Relaxed crystal structures

CuGaCl4 (P-42c), relaxed in rev-vdW-DF2:
{"group": "P-42c", "cell": {"a": 5.325, "c": 10.255}, "sites": [["Cu", "2e", 0, 0, 0], ["Ga", "2b", 0.5, 0, 0.25], ["Cl", "8n", 0.2636, 0.2474, 0.1268]]}

GaBr3Cl6 (R-3), relaxed in rev-vdW-DF2:
{"group": "R-3", "cell": {"a": 7.78, "c": 15.88}, "sites": [["Ga", "3a", 0, 0, 0], ["Br", "9e", 0.5, 0, 0], ["Cl", "18f", 0.2404, -0.0163, 0.0898]]}

GaBr3Cl6 (R-3), relaxed in rev-vdW-DF2:
{"group": "R-3", "cell": {"a": 11.718, "c": 6.805}, "sites": [["Ga", "3a", 0, 0, 0], ["Br", "9e", 0.5, 0, 0], ["Cl", "18f", 0.1835, 0.1516, 0.1965]]}

GaCl3 (R-3c), relaxed in rev-vdW-DF2:
{"group": "R-3c", "cell": {"a": 5.998, "c": 16.324}, "sites": [["Ga", "6b", 0, 0, 0], ["Cl", "18e", 0.6614, 0, 0.25]]}

GaBr3Cl6 (R32), relaxed in rev-vdW-DF2:
{"group": "R32", "cell": {"a": 12.719, "c": 6.806}, "sites": [["Ga", "3a", 0, 0, 0], ["Br", "9e", 0.1561, 0, 0.5], ["Cl", "18f", 0.0908, -0.0984, 0.1828]]}

PtGa2Cl6 (Fm-3m), relaxed in rev-vdW-DF2:
{"group": "Fm-3m", "cell": {"a": 9.568}, "sites": [["Pt", "4a", 0, 0, 0], ["Ga", "8c", 0.25, 0.25, 0.25], ["Cl", "24e", 0.2437, 0, 0]]}

GaBr3Cl6 (R-3), relaxed in r2SCAN+rVV10:
{"group": "R-3", "cell": {"a": 11.652, "c": 6.767}, "sites": [["Ga", "3a", 0, 0, 0], ["Br", "9e", 0.5, 0, 0], ["Cl", "18f", 0.1824, 0.1519, 0.1954]]}

GaBrCl2 (C2/m), relaxed in rev-vdW-DF2:
{"group": "C2/m", "cell": {"a": 6.725, "b": 11.128, "c": 6.73, "beta": 110.38}, "sites": [["Ga", "4i", 0.1528, 0, 0.848], ["Br", "4i", 0.2352, 0, 0.2351], ["Cl", "8j", 0.2542, 0.1635, 0.7446]]}

AuGaCl4 (I4/mcm), relaxed in rev-vdW-DF2:
{"group": "I4/mcm", "cell": {"a": 7.038, "c": 12.687}, "sites": [["Ga", "4a", 0, 0, 0.25], ["Au", "4d", 0, 0.5, 0], ["Cl", "16l", 0.1676, 0.6676, 0.1279]]}

GaI3Cl6 (R-3), relaxed in rev-vdW-DF2:
{"group": "R-3", "cell": {"a": 12.09, "c": 7.13}, "sites": [["Ga", "3a", 0, 0, 0], ["I", "9e", 0.5, 0, 0], ["Cl", "18f", 0.18, 0.1443, 0.188]]}
